Relaxed structures from a DFT study of a Si vacancy near the interface of SiO2 on Si0.75Ge0.25(001) strained to Si

They can include metastable forms and reference structures, such as a clean host or a free molecule. Learned potentials proposed many of the starting structures, and made any amorphous part.

A periodic cell (Ge20H6O69Si112, charge -1, net moment 1 μB), relaxed in r2SCAN:
207
Lattice="10.8886 0 0 0 10.8886 0 0.5327 0.1803 30.2467" pbc="T T T"
O 2.875 8.201 0.128
O 8.351 2.736 0.283
Si 3.997 9.328 0.63
Si 1.292 1.183 0.71
Si 4.358 4.189 0.681
Si 7.429 7.318 0.75
Si 9.063 9.058 0.659
Si 7.239 1.611 0.758
Si 9.468 3.794 0.9
Si 1.679 7.346 0.888
Si 2.771 5.45 1.948
Si 8.39 5.552 2.029
Si 5.593 8.155 1.953
Si 2.801 10.809 1.99
Si 8.268 10.813 2.04
Si 5.652 2.777 2.063
Si 0.085 2.559 2.165
Si 1.421 9.067 2.962
Si 9.858 6.971 3.219
Si 4.192 1.34 3.287
Si 4.27 6.703 3.302
Si 1.484 4.03 3.358
Si 7.054 4.096 3.377
Si 6.878 9.493 3.402
Si 9.649 1.175 3.457
Si 2.861 8.077 4.595
Ge 0.153 10.525 4.582
Si 2.868 2.678 4.696
Si 8.35 2.659 4.745
Ge 10.95 5.414 4.694
Si 8.322 8.08 4.655
Ge 5.504 10.856 4.749
Ge 5.583 5.342 4.751
Ge 1.487 1.199 6
Ge 6.941 1.339 6.137
Si 4.196 3.992 6.137
Si 9.676 3.994 6.136
Ge 1.534 6.74 6.087
Ge 6.963 6.776 6.121
Si 4.137 9.431 6.08
Si 9.623 9.384 6.118
Si 0.131 2.593 7.455
Si 5.561 2.681 7.524
Si 2.868 5.368 7.508
Si 8.312 5.353 7.492
Si 5.53 8.12 7.478
Si 11.014 8.079 7.485
Si 2.834 10.794 7.478
Si 8.315 10.809 7.487
Si 4.18 1.304 8.826
Si 1.513 3.954 8.822
Si 9.661 6.72 8.844
Si 6.922 9.459 8.837
Si 9.64 1.298 8.87
Si 6.953 4.019 8.875
Si 4.197 6.764 8.876
Si 1.476 9.442 8.852
Si 2.885 2.666 10.233
Ge 11.012 5.313 10.216
Si 2.847 8.136 10.247
Si 8.298 8.094 10.181
Ge 5.53 10.836 10.223
Si 8.307 2.679 10.258
Ge 5.572 5.379 10.26
Ge 10.995 10.794 10.26
Ge 1.53 1.309 11.65
Ge 1.508 6.72 11.635
Si 9.593 9.412 11.613
Ge 6.888 1.352 11.666
Si 4.214 4.009 11.661
Si 9.657 4.004 11.673
Ge 6.974 6.777 11.669
Si 4.166 9.506 11.652
Si 11.041 2.666 13.023
Si 2.913 5.379 13.042
Si 10.937 8.046 12.978
Si 5.555 8.184 12.977
Si 8.223 10.766 12.96
Si 5.536 2.729 13.13
Si 8.336 5.38 13.069
Si 2.861 10.849 13.108
Si 9.603 1.239 14.225
Si 1.417 9.381 14.295
Si 1.552 4.014 14.386
Si 4.262 6.84 14.358
Si 6.873 9.482 14.413
Si 4.181 1.374 14.538
Si 6.97 4.091 14.478
Si 9.64 6.757 14.477
Si 10.891 10.708 15.566
Si 8.368 2.608 15.674
Si 2.804 8.118 15.697
Ge 11.092 5.379 15.796
Ge 5.768 5.702 15.835
Si 8.262 8.174 15.792
Si 3.026 2.938 15.921
Ge 5.579 10.883 15.894
O 1.055 0.838 16.308
Si 10.065 3.589 16.95
Si 7.298 1.137 17.145
Si 4.205 4.566 17.073
Si 1.808 6.538 17.122
Si 3.957 9.58 17.091
Si 9.407 9.72 17.071
Si 0.8 1.986 17.423
O 2.312 2.592 17.421
Ge 6.929 7.156 17.509
O 3.021 5.565 17.649
O 8.368 10.875 17.64
H 3.021 10.508 17.785
O 5.016 3.947 18.347
H 9.624 3.958 18.309
O 1.095 7.175 18.447
O 9.991 8.939 18.397
O 6.817 1.996 18.454
Si 5.346 8.564 18.627
O 11.2 1.24 18.773
Si 6.321 3.391 19.113
O 7.543 4.466 19.174
O 9.582 6.407 19.223
Si 10.625 7.659 19.17
Si 7.998 6.021 19.41
O 5.943 9.864 19.47
O 4.774 7.543 19.793
Si 10.92 1.271 20.357
O 5.844 3.113 20.618
O 9.33 1.219 20.721
O 11.022 8.163 20.658
O 0.674 2.629 20.923
O 4.642 0.808 21.021
O 7.738 6.326 21.004
Si 5.648 10.436 20.964
O 0.697 10.804 20.96
O 3.253 2.993 21.263
Si 4.572 7.7 21.398
Si 4.71 2.361 21.483
O 1.593 5.002 21.633
Si 10.926 9.471 21.607
O 7.041 10.941 21.591
O 3.042 7.304 21.742
Si 1.781 3.385 21.816
O 4.943 9.231 21.798
Si 8.598 0.312 21.862
O 9.353 9.767 21.889
O 5.526 6.719 22.246
Si 7.015 6.133 22.451
Si 2.319 6.112 22.563
O 6.947 4.575 22.901
O 5.197 2.54 23.018
O 0.798 9.2 22.995
O 8.758 1.061 23.28
O 1.516 2.886 23.329
O 3.45 5.286 23.373
O 1.306 6.728 23.651
O 7.719 6.954 23.659
Si 6.162 3.529 23.869
H 1.905 3.34 24.083
Si 0.657 8.111 24.177
O 10.005 7.835 24.48
Si 8.134 1.302 24.749
O 7.186 2.613 24.712
O 5.276 4.375 24.928
Si 3.905 5.225 24.916
Si 8.599 7.27 24.987
O 7.271 10.861 25.141
O 4.124 6.709 25.498
O 1.37 8.658 25.496
O 2.684 4.459 25.656
O 9.364 1.611 25.754
O 8.816 5.91 25.849
O 7.95 8.422 25.931
O 5.449 8.948 25.982
H 2.779 10.676 26.083
Si 6.911 9.646 26.165
O 0.709 2.987 26.528
Si 4.552 7.764 26.656
Si 2.115 9.501 26.66
Si 10.14 2.385 26.95
Si 1.999 3.847 26.991
O 9.283 3.708 27.349
O 3.235 8.479 27.273
Si 8.979 5.305 27.352
O 3.066 2.819 27.626
O 6.952 10.323 27.634
O 5.306 4.22 27.695
O 5.362 6.91 27.774
O 1.033 9.996 27.753
O 5.26 1.5 28
O 1.684 5.085 27.996
O 10.359 1.265 28.104
O 7.57 5.495 28.101
O 10.165 6.142 28.109
Si 4.53 2.916 28.296
Si 5.989 5.537 28.378
Si 6.14 0.325 28.718
Si 10.96 10.796 28.79
Si 0.575 5.725 29.016
O 9.804 9.786 29.326
O 5.179 10.204 29.535
O 7.208 1.088 29.642
H 7.631 7.29 29.571
H 2.388 2.248 29.935
O 4.375 3.208 29.877
O 10.968 4.495 29.927
O 1.206 6.947 29.905
O 5.708 5.452 29.975
O 0.891 0.296 30.119

A periodic cell (Ge20H6O69Si112), relaxed in r2SCAN:
207
Lattice="10.8886 0 0 0 10.8886 0 0.5327 0.1803 30.2467" pbc="T T T"
O 2.73 8.348 0.05
O 8.347 2.677 0.21
H 2.175 2.838 0.446
Si 1.452 7.386 0.497
Si 3.868 9.418 0.582
Si 4.467 4.188 0.729
Si 6.626 6.603 0.681
Si 7.429 1.42 0.778
Si 1.478 1.583 0.763
Si 9.386 3.805 0.835
Si 10.646 8.897 1.436
Si 2.701 5.57 1.797
Si 5.409 8.188 1.918
Si 2.799 0.11 1.991
Si 8.206 5.479 2.004
Si 5.762 2.708 2.065
Si 8.564 10.678 2.068
Si 10.853 2.631 2.18
Si 9.636 7.108 3.055
Si 1.295 9.626 3.203
Si 4.188 1.462 3.319
Si 1.436 4.14 3.255
Si 4.05 6.843 3.295
Si 6.879 9.547 3.264
Si 9.524 1.325 3.546
Si 6.94 4.143 3.469
Ge 10.896 5.57 4.545
Si 8.246 8.211 4.633
Si 2.694 8.255 4.599
Si 2.818 2.836 4.672
Ge 5.443 5.5 4.725
Ge 5.495 10.904 4.682
Si 8.255 2.789 4.837
Ge 0.089 10.893 4.821
Ge 1.483 1.457 6.122
Si 4.12 4.125 6.14
Si 9.632 4.174 6.102
Ge 1.407 6.873 6.058
Ge 6.896 6.883 6.093
Si 4.082 9.546 6.053
Si 9.551 9.519 6.13
Ge 6.861 1.398 6.154
Si 5.482 2.777 7.512
Si 10.968 2.808 7.496
Si 2.774 5.5 7.486
Si 8.25 5.479 7.481
Si 5.474 8.237 7.46
Si 10.923 8.195 7.493
Si 2.809 10.923 7.487
Si 8.241 10.905 7.518
Si 6.899 4.11 8.849
Si 4.136 6.873 8.85
Si 1.427 9.553 8.832
Si 4.13 1.416 8.854
Si 9.589 1.424 8.856
Si 1.456 4.116 8.867
Si 9.585 6.836 8.858
Si 6.851 9.561 8.858
Si 2.823 2.778 10.245
Ge 10.943 5.444 10.245
Ge 5.509 5.468 10.234
Si 2.795 8.239 10.233
Si 8.228 8.196 10.199
Ge 5.474 10.941 10.244
Ge 10.944 10.904 10.242
Si 8.248 2.778 10.253
Ge 1.478 1.398 11.65
Ge 1.466 6.827 11.642
Si 9.548 9.511 11.61
Ge 6.849 1.442 11.676
Si 4.172 4.099 11.664
Si 9.603 4.09 11.675
Ge 6.914 6.85 11.664
Si 4.114 9.593 11.654
Si 10.985 2.741 13.023
Si 2.864 5.463 13.041
Si 10.89 8.138 12.98
Si 5.503 8.257 12.972
Si 8.182 10.851 12.969
Si 5.49 2.806 13.135
Si 8.279 5.453 13.068
Si 2.807 10.929 13.107
Si 9.564 1.31 14.243
Si 1.376 9.455 14.301
Si 1.511 4.077 14.377
Si 4.223 6.909 14.357
Si 6.836 9.542 14.407
Si 4.139 1.435 14.537
Si 6.932 4.151 14.484
Si 9.601 6.82 14.469
Si 10.852 10.766 15.581
Si 8.327 2.67 15.695
Si 2.767 8.184 15.692
Ge 11.046 5.425 15.79
Ge 5.725 5.753 15.825
Si 8.227 8.229 15.788
Si 2.981 2.992 15.917
Ge 5.534 10.929 15.889
O 1.028 0.886 16.317
Si 10.04 3.629 16.969
Si 7.252 1.172 17.142
Si 4.164 4.614 17.064
Si 1.772 6.588 17.095
Si 3.932 9.618 17.107
Si 9.372 9.763 17.086
Si 0.776 2.019 17.448
O 2.28 2.646 17.422
Ge 6.907 7.175 17.49
O 2.984 5.62 17.629
O 8.328 10.919 17.64
H 3.005 10.543 17.817
O 4.967 3.984 18.336
H 9.622 4.01 18.33
O 1.061 7.226 18.414
O 9.947 8.976 18.413
O 6.742 2.005 18.453
Si 5.329 8.56 18.619
O 11.204 1.246 18.794
Si 6.267 3.412 19.098
O 7.506 4.467 19.119
O 9.556 6.423 19.184
Si 10.594 7.68 19.155
Si 7.979 6.013 19.377
O 5.963 9.832 19.47
O 4.758 7.527 19.776
Si 10.926 1.233 20.381
O 5.801 3.148 20.61
O 9.335 1.169 20.739
O 11.022 8.13 20.65
O 4.669 0.782 20.987
O 0.677 2.585 20.963
O 7.743 6.258 20.983
Si 5.661 10.399 20.962
O 0.699 10.76 20.983
O 3.258 2.929 21.36
Si 4.581 7.662 21.387
Si 4.733 2.32 21.49
Si 10.93 9.418 21.622
O 7.048 10.894 21.61
O 1.61 4.947 21.705
O 3.066 7.24 21.758
O 4.944 9.195 21.791
Si 8.608 0.247 21.87
Si 1.776 3.325 21.876
O 9.353 9.698 21.889
O 5.543 6.674 22.221
Si 7.026 6.079 22.431
Si 2.373 6.052 22.606
O 6.966 4.537 22.948
O 5.302 2.43 23.005
O 0.785 9.122 23.018
O 8.797 0.961 23.302
O 1.476 2.825 23.382
O 3.517 5.218 23.401
O 7.753 6.943 23.598
O 1.415 6.686 23.734
Si 6.233 3.424 23.883
H 1.894 3.262 24.132
Si 0.704 8.05 24.221
O 10.071 7.681 24.541
O 7.275 2.524 24.736
Si 8.183 1.179 24.773
Si 3.931 5.045 24.941
Si 8.624 7.15 24.945
O 5.292 4.185 24.963
O 7.297 10.751 25.169
O 1.397 8.651 25.535
O 2.686 4.235 25.616
O 4.175 6.481 25.631
O 8.727 5.704 25.707
O 9.415 1.383 25.804
O 8.002 8.281 25.942
O 5.507 8.802 25.895
H 2.974 10.563 26.038
Si 6.956 9.507 26.153
O 0.861 2.564 26.602
Si 4.639 7.65 26.645
Si 2.254 9.444 26.656
Si 10.223 2.111 27.002
Si 2.126 3.508 26.959
Si 9.103 5.114 27.171
O 9.418 3.52 27.269
O 3.337 8.371 27.263
O 3.365 2.654 27.539
O 5.515 4.265 27.681
O 10.382 5.961 27.701
O 6.951 10.123 27.66
O 5.561 6.919 27.797
O 1.271 10.008 27.805
O 5.62 1.546 27.985
O 1.763 4.649 28.033
O 7.817 5.434 28.121
O 10.333 1.009 28.21
Si 4.791 2.904 28.228
Si 6.237 5.553 28.319
Si 6.245 0.232 28.725
Si 0.643 5.548 28.774
Si 0.575 10.927 28.946
O 1.386 6.833 29.389
O 1.629 1.111 29.549
O 5.088 10.299 29.507
O 7.343 0.808 29.741
H 7.756 7.425 29.731
O 4.644 3.304 29.787
O 10.805 4.638 29.88
O 6.056 5.568 30.038
O 11.007 9.946 30.162

A periodic cell (Ge20H6O69Si112), relaxed in r2SCAN:
207
Lattice="10.8886 0 0 0 10.8886 0 0.5327 0.1803 30.2467" pbc="T T T"
O 8.355 2.689 0.195
Si 3.832 9.211 0.526
Si 4.448 4.128 0.644
Si 1.285 1.303 0.68
Si 7.283 1.542 0.738
Si 7.237 7.322 0.711
Si 1.967 7.378 0.668
Si 9.416 3.8 0.837
Si 9.007 8.898 0.945
Si 2.88 5.469 1.83
Si 2.877 0.054 1.859
Si 8.201 5.516 1.902
O 1.213 8.247 1.884
Si 5.71 2.746 2.036
Si 5.472 8.225 1.962
Si 8.296 10.83 2.101
Si 0.045 2.631 2.152
Si 9.548 7.091 3.002
Si 1.65 9.362 3.096
Si 1.464 4.163 3.246
Si 4.192 1.43 3.271
Si 4.241 6.734 3.311
Si 7.01 4.11 3.388
Si 6.764 9.605 3.386
Si 9.65 1.247 3.485
Ge 10.931 5.635 4.509
Si 2.823 2.794 4.629
Si 8.21 8.2 4.619
Ge 0.158 10.625 4.619
Si 8.35 2.741 4.748
Si 2.924 8.153 4.659
Ge 5.462 0.086 4.771
Ge 5.56 5.39 4.75
Ge 1.496 1.308 5.989
Si 9.688 4.157 6.038
Ge 6.932 1.431 6.142
Si 4.158 4.053 6.119
Ge 1.487 6.846 6.05
Ge 6.942 6.83 6.11
Si 9.588 9.449 6.086
Si 4.165 9.523 6.124
Si 11.011 2.726 7.397
Si 5.533 2.757 7.518
Si 2.827 5.444 7.467
Si 8.313 5.431 7.467
Si 5.545 8.193 7.491
Si 10.975 8.157 7.472
Si 2.821 10.882 7.479
Si 8.297 10.879 7.47
Si 4.171 1.374 8.831
Si 9.63 1.397 8.819
Si 1.5 4.035 8.81
Si 6.94 4.094 8.85
Si 4.173 6.831 8.847
Si 9.646 6.789 8.841
Si 1.449 9.522 8.831
Si 6.927 9.532 8.846
Si 2.87 2.738 10.224
Si 8.288 2.745 10.233
Ge 5.553 5.448 10.238
Ge 10.998 5.379 10.21
Si 2.827 8.204 10.222
Si 8.292 8.16 10.186
Ge 5.519 10.899 10.223
Ge 10.974 10.885 10.231
Ge 1.518 1.374 11.638
Ge 1.501 6.782 11.623
Si 9.589 9.486 11.602
Si 4.151 9.561 11.639
Ge 6.883 1.412 11.658
Si 4.207 4.071 11.65
Si 9.641 4.059 11.658
Ge 6.957 6.836 11.657
Si 11.023 2.719 13.013
Si 2.904 5.436 13.033
Si 10.931 8.108 12.966
Si 5.538 8.236 12.969
Si 8.212 10.822 12.957
Si 5.524 2.78 13.123
Si 8.319 5.43 13.055
Si 2.846 10.903 13.095
Si 9.594 1.288 14.226
Si 1.414 9.431 14.292
Si 1.543 4.06 14.372
Si 4.255 6.888 14.355
Si 6.863 9.526 14.405
Si 4.17 1.416 14.531
Si 6.962 4.136 14.471
Si 9.631 6.805 14.459
Si 10.88 10.747 15.567
Si 8.356 2.652 15.676
Si 2.8 8.165 15.695
Ge 11.08 5.418 15.78
Ge 5.757 5.737 15.828
Si 8.251 8.209 15.784
Si 3.008 2.975 15.917
Ge 5.564 10.916 15.889
O 1.043 0.874 16.313
Si 10.059 3.628 16.947
Si 7.283 1.166 17.138
Si 4.193 4.599 17.066
Si 1.797 6.576 17.107
Si 3.96 9.606 17.108
Si 9.397 9.748 17.073
Si 0.786 2.015 17.435
O 2.295 2.631 17.417
Ge 6.932 7.17 17.504
O 3.011 5.605 17.632
O 8.357 10.907 17.629
H 3.025 10.536 17.801
O 5.001 3.976 18.337
H 9.625 4.013 18.302
O 6.787 2.01 18.448
O 1.082 7.207 18.43
O 9.975 8.964 18.398
Si 5.357 8.569 18.637
O 11.182 1.259 18.78
Si 6.3 3.407 19.108
O 7.533 4.47 19.15
O 9.575 6.428 19.219
Si 10.616 7.682 19.167
Si 7.998 6.018 19.408
O 5.97 9.857 19.48
O 4.804 7.536 19.802
Si 10.914 1.272 20.37
O 5.821 3.134 20.614
O 11.031 8.171 20.654
O 9.329 1.216 20.756
O 0.668 2.633 20.925
O 4.654 0.801 20.999
O 7.744 6.276 21.01
Si 5.662 10.431 20.972
O 0.698 10.805 20.97
O 3.247 2.975 21.291
Si 4.602 7.688 21.41
Si 4.71 2.348 21.48
Si 10.935 9.467 21.619
O 7.046 10.937 21.618
O 1.594 4.996 21.652
Si 1.773 3.376 21.83
O 3.075 7.28 21.752
O 4.956 9.224 21.805
Si 8.604 0.295 21.891
O 9.36 9.75 21.902
O 5.559 6.716 22.271
Si 7.033 6.089 22.463
Si 2.343 6.096 22.574
O 6.94 4.538 22.94
O 5.216 2.489 23.013
O 0.804 9.187 23.01
O 8.773 1.01 23.328
O 1.488 2.872 23.339
O 3.463 5.243 23.377
O 1.36 6.728 23.683
O 7.786 6.893 23.655
Si 6.165 3.468 23.89
H 1.894 3.313 24.092
Si 0.698 8.106 24.202
O 10.055 7.804 24.539
O 7.182 2.545 24.743
Si 8.134 1.235 24.791
Si 3.883 5.135 24.923
O 5.251 4.284 24.954
Si 8.651 7.19 24.991
O 7.281 10.782 25.182
O 4.097 6.607 25.544
O 1.421 8.672 25.516
O 2.642 4.353 25.633
O 9.352 1.532 25.824
O 8.881 5.808 25.828
O 7.96 8.311 25.947
O 5.457 8.859 26.003
Si 6.931 9.543 26.177
H 2.821 10.633 26.283
O 0.772 2.768 26.663
Si 4.572 7.665 26.674
Si 2.144 9.421 26.752
Si 10.159 2.234 27.04
Si 2.051 3.703 26.999
Si 9.087 5.232 27.336
O 3.259 8.364 27.338
O 9.383 3.627 27.412
O 3.202 2.733 27.571
O 5.48 4.11 27.693
O 6.998 10.184 27.668
O 5.421 6.809 27.767
O 1.052 9.837 27.88
O 5.353 1.405 28.004
O 1.771 4.931 28.03
O 10.301 6.101 28.023
O 7.701 5.479 28.124
O 10.292 1.05 28.176
Si 4.646 2.835 28.27
Si 6.112 5.459 28.355
Si 6.145 0.178 28.723
Si 10.996 10.647 28.924
Si 0.689 5.709 28.969
O 5.098 10.05 29.436
H 7.465 7.468 29.51
O 7.18 0.888 29.734
O 10.028 9.537 29.652
O 4.439 3.149 29.848
O 1.402 6.963 29.771
H 2.298 2.392 29.877
O 10.983 4.598 29.976
O 5.818 5.383 29.954
O 0.95 0.316 30.173

A periodic cell (Ge20H6O69Si112), relaxed in r2SCAN:
207
Lattice="10.8886 0 0 0 10.8886 0 0.5327 0.1803 30.2467" pbc="T T T"
O 2.851 8.24 0.127
O 8.362 2.688 0.245
Si 3.977 9.368 0.611
Si 1.295 1.285 0.713
Si 7.274 1.554 0.742
Si 4.403 4.158 0.653
Si 7.287 7.296 0.714
Si 1.704 7.304 0.842
Si 9.437 3.78 0.869
Si 9.02 8.915 0.904
Si 2.844 0.035 1.947
Si 2.819 5.449 1.918
Si 8.241 5.505 1.922
Si 5.682 2.754 2.044
Si 5.542 8.214 1.974
Si 8.297 10.827 2.105
Si 0.059 2.612 2.182
Si 9.629 7.049 3.014
Si 1.533 9.246 2.997
Si 4.192 1.415 3.303
Si 1.472 4.106 3.323
Si 4.251 6.743 3.307
Si 7.018 4.097 3.384
Si 6.815 9.577 3.414
Si 9.66 1.226 3.499
Ge 10.953 5.596 4.558
Si 2.898 8.166 4.611
Si 8.272 8.177 4.628
Ge 0.185 10.599 4.615
Si 2.848 2.761 4.688
Ge 5.571 5.385 4.744
Ge 5.485 0.061 4.777
Si 8.355 2.721 4.757
Ge 1.5 1.281 6.015
Si 4.182 4.052 6.139
Si 9.687 4.13 6.062
Ge 1.518 6.84 6.054
Ge 6.963 6.818 6.105
Si 9.622 9.439 6.1
Si 4.159 9.503 6.107
Ge 6.943 1.412 6.154
Si 0.132 2.707 7.416
Si 5.551 2.745 7.53
Si 2.846 5.44 7.481
Si 8.319 5.417 7.48
Si 11.001 8.142 7.484
Si 5.553 8.181 7.478
Si 2.837 10.861 7.49
Si 8.316 10.866 7.479
Si 4.183 1.362 8.837
Si 9.642 1.382 8.836
Si 1.513 4.027 8.818
Si 9.66 6.777 8.845
Si 1.469 9.505 8.847
Si 6.935 9.517 8.843
Si 6.954 4.08 8.865
Si 4.193 6.824 8.855
Si 2.881 2.727 10.231
Si 8.302 2.733 10.247
Ge 5.565 5.437 10.248
Ge 11.009 5.369 10.219
Si 8.302 8.148 10.187
Si 2.845 8.191 10.235
Ge 5.532 10.887 10.226
Ge 10.99 10.869 10.241
Ge 1.529 1.363 11.645
Ge 1.513 6.771 11.631
Si 9.598 9.473 11.607
Si 4.165 9.552 11.648
Ge 6.893 1.4 11.665
Si 9.654 4.049 11.668
Si 4.217 4.061 11.657
Ge 6.97 6.825 11.664
Si 11.035 2.708 13.021
Si 2.913 5.425 13.04
Si 10.94 8.098 12.972
Si 5.551 8.226 12.976
Si 8.223 10.811 12.962
Si 5.534 2.771 13.127
Si 8.33 5.421 13.062
Si 2.858 10.894 13.101
Si 9.603 1.279 14.23
Si 1.422 9.423 14.296
Si 1.552 4.051 14.38
Si 4.263 6.879 14.359
Si 6.873 9.517 14.411
Si 4.18 1.41 14.535
Si 6.971 4.128 14.477
Si 9.641 6.796 14.467
Si 10.889 10.739 15.571
Si 8.365 2.643 15.679
Si 2.806 8.156 15.698
Ge 11.089 5.41 15.787
Ge 5.765 5.73 15.832
Si 8.258 8.201 15.791
Si 3.018 2.967 15.921
Ge 5.574 10.91 15.891
O 1.052 0.868 16.314
Si 10.066 3.62 16.952
Si 7.292 1.16 17.142
Si 4.2 4.592 17.07
Si 1.804 6.569 17.113
Si 3.965 9.604 17.103
Si 9.405 9.742 17.076
Si 0.796 2.008 17.437
O 2.306 2.623 17.421
Ge 6.935 7.166 17.509
O 3.019 5.597 17.637
O 8.365 10.9 17.633
H 3.029 10.534 17.795
O 5.009 3.968 18.34
H 9.628 4.002 18.307
O 1.087 7.198 18.436
O 9.983 8.957 18.4
O 6.797 2.005 18.452
Si 5.354 8.567 18.634
O 11.195 1.252 18.782
Si 6.306 3.401 19.112
O 7.537 4.466 19.16
O 9.577 6.42 19.22
Si 10.62 7.673 19.17
Si 7.999 6.016 19.412
O 5.966 9.854 19.48
O 4.783 7.538 19.794
Si 10.914 1.266 20.369
O 5.822 3.123 20.615
O 9.324 1.209 20.736
O 11.027 8.163 20.658
O 0.662 2.625 20.935
O 4.644 0.797 21.001
O 7.743 6.287 21.012
Si 5.654 10.428 20.971
O 0.691 10.798 20.974
O 3.244 2.975 21.284
Si 4.584 7.686 21.402
Si 4.705 2.344 21.479
Si 10.922 9.461 21.617
O 7.037 10.938 21.617
O 1.589 4.991 21.656
O 3.059 7.279 21.75
Si 1.771 3.371 21.833
O 4.947 9.22 21.801
Si 8.598 0.296 21.877
O 9.346 9.747 21.89
O 5.54 6.706 22.252
Si 7.018 6.094 22.457
Si 2.334 6.093 22.577
O 6.933 4.541 22.926
O 5.208 2.491 23.013
O 0.78 9.181 23.014
O 8.777 1.024 23.306
O 1.499 2.866 23.343
O 3.456 5.246 23.383
O 1.35 6.724 23.685
O 7.741 6.905 23.662
Si 6.161 3.474 23.881
H 1.903 3.312 24.094
Si 0.669 8.094 24.199
O 10.029 7.769 24.522
O 7.187 2.559 24.729
Si 8.136 1.247 24.768
O 5.252 4.29 24.949
Si 3.885 5.146 24.929
Si 8.616 7.195 24.993
O 7.276 10.796 25.147
O 4.105 6.619 25.542
O 1.37 8.667 25.52
O 2.648 4.366 25.649
O 9.351 1.531 25.807
O 8.819 5.816 25.842
O 7.955 8.339 25.944
O 5.45 8.886 25.97
Si 6.92 9.57 26.153
H 2.772 10.661 26.208
O 0.73 2.824 26.652
Si 4.56 7.704 26.656
Si 2.12 9.45 26.718
Si 10.132 2.254 27.027
Si 2.019 3.738 27.006
Si 9.013 5.222 27.343
O 3.249 8.413 27.293
O 9.311 3.619 27.399
O 3.138 2.749 27.612
O 6.976 10.233 27.636
O 5.366 4.19 27.688
O 5.41 6.878 27.772
O 1.045 9.879 27.856
O 5.359 1.48 27.977
O 1.728 4.983 28.018
O 7.631 5.46 28.136
O 10.216 6.079 28.058
O 10.284 1.083 28.171
Si 4.6 2.878 28.272
Si 6.043 5.508 28.365
Si 6.178 0.269 28.694
Si 10.998 10.683 28.905
Si 0.608 5.671 28.984
H 7.51 7.434 29.515
O 5.161 10.193 29.501
O 10.02 9.568 29.62
O 7.251 0.976 29.661
H 2.341 2.383 29.939
O 4.432 3.165 29.859
O 10.966 4.485 29.934
O 1.234 6.907 29.869
O 5.748 5.431 29.966
O 0.949 0.335 30.163
